Relaxed structures from a DFT study of gaseous IrH3; name: iridium trihydride

They can include metastable forms and fragments. An ion may have rearranged or come apart. Learned potentials proposed many of the starting structures.

The neutral form of IrH3 (3 H and 1 Ir atoms, singlet), relaxed in ωB97X-D3(BJ):
4
pbc="F F F"
Ir -0.21 0.531 0.341
H 0.322 0.555 -1.098
H 0.949 -0.386 0.752
H -1.061 -0.701 0.005

The cation of IrH3 (3 H and 1 Ir atoms, charge +1, doublet), relaxed in ωB97X-D3(BJ):
4
pbc="F F F"
Ir -0.324 0.645 0.335
H 0.575 0.612 -0.908
H 0.691 -0.5 0.31
H -0.941 -0.757 0.262

The anion of IrH3 (3 H and 1 Ir atoms, charge -1, doublet), relaxed in ωB97X-D3(BJ):
4
pbc="F F F"
Ir 0.135 -0.055 -0.187
H -0.017 0.021 1.393
H 1.135 -0.456 -1.567
H -1.253 0.49 0.362
